Relaxed structures: amorphous Si58Al29Y13 oxide

A learned potential made each cell by melting and quenching, and DFT then relaxed it at 0 K.

A cell of the glass, with its volume free (Al10O63Si21Y4), relaxed in r2SCAN+rVV10:
98
Lattice="10.9759 0 0 0 10.9759 0 0 0 10.9759" pbc="T T T"
O 4.114 0.588 0.11
O 0.874 0.97 0.344
O 10.197 6.659 0.419
O 1.52 5.513 0.769
Si 3.653 1.862 0.947
O 8.105 3.67 0.97
Si 7.281 5.029 1.101
Y 0.969 3.108 1.238
Si 3.162 5.816 1.173
Al 0.421 10.444 1.183
O 8.655 8.614 1.467
O 4.928 2.603 1.628
O 3.435 7.321 1.648
Si 9.307 7.155 1.681
O 8.157 6.097 1.936
O 5.975 4.932 2.053
O 1.786 9.829 2.124
O 2.598 1.547 2.161
O 3.404 4.651 2.332
O 7.189 10.485 2.35
O 4.552 10.66 2.495
O 10.571 2.329 2.591
Si 4.861 3.917 2.584
O 10.17 10.66 2.615
Al 2.537 8.303 2.744
Al 8.656 9.682 2.878
Al 2.942 0.031 3.096
O 10.139 7.393 3.055
Si 5.912 10.742 3.267
Si 10.27 1.084 3.496
O 1.664 7.06 3.54
O 6.015 1.122 4.099
O 3.179 9.346 4.067
O 5.106 3.536 4.157
Si 0.236 6.991 4.211
O 8.841 1.158 4.267
O 8.401 9.297 4.536
O 0.445 0.856 4.631
O 5.806 9.458 4.594
O 3.014 1.018 4.653
O 10.859 5.533 4.775
O 1.345 3.307 4.906
Si 5.753 2.362 5.079
Si 1.674 1.742 5.211
O 9.673 3.419 5.194
Si 4.248 9.138 5.276
O 0.192 8.07 5.407
Si 8.719 2.192 5.499
Si 0.083 4.147 5.533
O 7.222 2.737 5.747
Si 7.293 9.473 5.676
O 4.069 7.64 5.793
O 4.97 1.984 6.436
O 7.068 10.879 6.366
O 4.027 10.166 6.464
Al 3.662 0.855 6.719
O 1.741 5.93 6.68
O 7.366 8.225 6.703
O 1.997 1.583 6.802
O 10.686 10.14 6.801
O 9.238 1.517 6.893
Al 2.827 7.226 6.891
Si 0.035 8.56 6.923
O 0.206 4.057 7.187
O 1.566 8.424 7.632
Si 9.914 0.239 7.7
O 9.823 7.765 7.675
Si 1.241 5.071 7.94
Y 7.065 1.239 8.05
Si 8.19 7.579 7.992
O 7.846 5.976 8.053
O 5.468 4.789 8.507
O 3.4 6.906 8.542
O 8.659 10.629 8.477
O 3.717 0.952 8.553
O 2.53 4.255 8.56
O 0.009 0.89 8.729
Y 1.847 2.115 9.045
Si 6.985 4.98 9.02
O 7.723 3.491 9.067
Al 3.949 5.294 9.138
O 0.521 5.764 9.228
Al 2.518 8.294 9.258
O 7.806 8.204 9.398
O 6.017 10.885 9.445
O 3.625 9.52 9.574
Si 4.411 10.899 9.651
Al 10.311 0.975 10.393
O 8.533 1.265 10.42
O 10.517 2.936 10.463
Al 8.713 3.003 10.49
O 1.411 7.881 10.511
Y 7.972 9.932 10.549
O 6.976 5.549 10.562
Si 0.655 6.479 10.691
O 3.973 5.483 10.83
O 2.808 2.83 10.918
O 10.174 10.197 10.921

A cell of the glass, with its volume free (Al10O63Si21Y4), relaxed in r2SCAN+rVV10:
98
Lattice="10.9389 0 0 0 10.9389 0 0 0 10.9389" pbc="T T T"
Si 8.296 0.566 0.245
O 1.329 9.07 0.199
O 6.694 0.381 0.289
O 5.382 6.957 0.254
O 8.913 9.999 0.307
Si 6.838 6.284 0.437
O 8.025 7.386 0.383
Si 1.774 7.505 0.384
O 0.612 6.382 0.512
O 0.548 0.66 0.759
Si 1.244 2.138 0.915
O 4.293 0.385 1.152
O 0.146 3.324 1.306
Si 0.852 10.084 1.358
O 8.846 1.365 1.54
Al 0.14 5.188 1.665
O 2.543 7.487 1.829
O 6.901 5.568 1.89
O 10.584 9.342 2.109
O 2.187 2.049 2.229
Al 9.498 2.833 2.239
O 9.428 4.793 2.188
Al 3.291 0.652 2.46
O 1.938 10.423 2.56
Si 7.91 4.762 2.832
O 7.736 3.163 2.88
O 8.093 9.961 3.058
O 0.916 5.769 3.183
Si 2.149 6.889 3.25
Si 9.506 9.268 3.322
O 10.073 2.122 3.752
Y 8.039 0.93 3.914
O 3.473 6.273 3.883
O 9.449 7.792 3.952
Y 0.908 0.99 4.081
O 3.533 0.945 4.181
O 1.421 7.999 4.23
O 8 5.288 4.377
O 10.223 10.285 4.466
O 5.416 4.834 4.754
O 6.001 0.439 4.955
Si 3.974 5.465 5.193
Y 10.642 6.652 5.187
O 2.87 4.256 5.349
Si 4.527 0.96 5.433
Si 6.871 4.785 5.452
Si 1.756 9.008 5.58
O 3.275 8.654 5.757
O 1.64 10.651 5.782
O 7.156 3.189 5.894
O 1.478 2.069 6.018
O 8.29 10.893 6.09
O 4.693 2.418 6.192
Al 9.8 9.82 6.196
O 0.356 8.549 6.3
Si 1.873 3.638 6.428
O 0.468 4.478 6.416
O 4.052 6.335 6.51
Al 6.571 10.577 6.513
O 4.407 0.029 6.782
O 6.98 5.649 6.762
O 5.999 8.9 6.899
Si 6.084 2.586 7.016
O 8.862 8.552 7.018
Al 4.262 8.018 7.076
O 10.568 0.166 7.169
Si 1.117 0.846 7.188
O 10.281 6.42 7.515
O 6.687 1.192 7.558
Y 9.001 1.654 7.88
O 2.504 3.514 7.933
Al 10.479 4.745 7.939
O 8.905 3.995 8.086
O 2.294 0.496 8.23
Si 9.352 7.552 8.165
O 0.413 2.093 8.275
O 6.11 3.651 8.262
Al 6.674 8.021 8.265
O 3.496 9.068 8.298
Si 3.701 10.627 8.269
Al 7.469 5.025 8.353
O 7.957 6.768 8.615
O 5.152 7.189 8.646
Si 1.399 3.153 9.097
O 0.479 4.435 9.35
O 7.278 9.134 9.432
O 4.624 0.273 9.456
O 9.803 8.247 9.547
O 8.758 1.322 9.851
Al 5.449 3.905 9.916
O 4.16 5.015 9.891
Si 4.344 6.605 9.963
O 6.904 5.043 10.21
O 2.874 7.215 10.187
Si 8.471 8.704 10.432
O 1.988 2.554 10.481
O 5.235 2.479 10.766
Si 5.207 0.877 10.864

A cell of the glass, with its volume free (Al11O66Si21Y5), relaxed in r2SCAN+rVV10:
103
Lattice="11.095 0 0 0 11.095 0 0 0 11.095" pbc="T T T"
O 3.108 5.608 0.061
Si 5.524 0.862 0.248
O 10.004 2.275 0.153
O 7.608 3.02 0.239
O 0.348 5.313 0.318
O 4.653 10.577 0.329
Si 1.839 4.679 0.5
Si 7.67 4.512 0.83
O 0.699 0.505 0.945
O 10.796 7.392 1.398
O 1.913 9.053 1.6
O 8.652 9.333 1.627
O 6.075 1.084 1.731
O 6.311 4.859 1.654
Al 9.491 2.716 1.791
O 8.956 4.435 1.872
O 1.935 4.59 2.113
Y 4.277 9.177 2.248
Si 0.626 8.366 2.276
Al 1.446 10.774 2.261
O 8.59 1.452 2.618
Y 10.943 5.434 2.67
O 10.921 3.116 2.765
O 11.05 9.729 2.831
O 6.321 8.82 2.862
Si 7.908 8.83 2.94
Si 7.002 1.463 3
O 3.02 10.934 3.026
Si 5.977 4.413 3.192
O 8.522 7.312 3.433
O 6.663 2.981 3.491
O 4.426 4.375 3.526
Al 2.759 4.08 3.571
O 0.932 7.406 3.581
O 0.303 0.76 3.841
O 3.5 7.879 3.764
Si 0.517 2.35 4.017
O 2.142 2.485 4.076
O 8.558 9.801 4.126
Al 10.174 10.564 4.1
O 6.507 0.574 4.236
O 6.801 5.408 4.169
O 1.596 4.986 4.544
Si 8.119 6.21 4.547
Si 2.188 7.959 4.63
O 9.521 5.273 4.693
O 1.664 9.423 5.112
Y 3.041 0.363 5.184
O 10.866 2.971 5.322
Al 6.324 1.326 5.794
O 10.361 10.293 5.814
Si 10.173 4.31 5.921
O 7.781 6.847 6.003
O 2.057 7.068 5.98
O 4.146 9.772 5.994
O 8.342 1.249 6.111
O 4.572 1.517 6.146
Si 1.69 5.506 6.077
Y 8.277 10.054 6.378
Al 0.725 9.743 6.569
O 0.201 5.201 6.687
O 8.969 3.85 6.854
O 2.872 4.783 6.901
O 5.399 5.719 6.934
O 6.338 10.952 6.973
O 6.628 2.646 7.092
Si 6.584 6.817 7.131
O 6.13 8.38 7.116
Si 5.206 9.733 7.15
O 1.616 0.044 7.182
Si 8.25 2.431 7.245
O 0.383 8.537 7.754
Si 4.142 5.185 7.852
O 8.953 9.129 8.142
Y 5.189 1.513 8.334
O 7.279 6.442 8.523
O 4.715 10.152 8.638
O 2.902 1.654 8.728
O 8.651 2.025 8.72
Si 1.799 0.447 8.763
O 4.368 3.863 8.784
O 3.777 6.472 8.764
Si 10.251 8.452 8.751
O 9.813 6.84 9.34
O 0.382 0.964 9.393
O 2.279 10.337 9.695
Si 8.152 6.845 9.799
Al 3.335 2.908 9.899
O 1.521 7.24 9.944
Al 3.835 9.739 10.098
O 6.705 0.77 10.213
Si 3.063 6.904 10.164
O 10.52 8.869 10.338
Al 8.282 1.668 10.366
O 7.822 8.265 10.427
O 9.311 0.085 10.701
O 4.594 2.028 10.714
O 1.976 3.293 10.83
Al 0.029 6.99 10.76
O 3.909 8.136 10.791
Si 10.803 0.891 10.863
O 8.011 5.65 10.854
Al 8.943 9.46 11.051
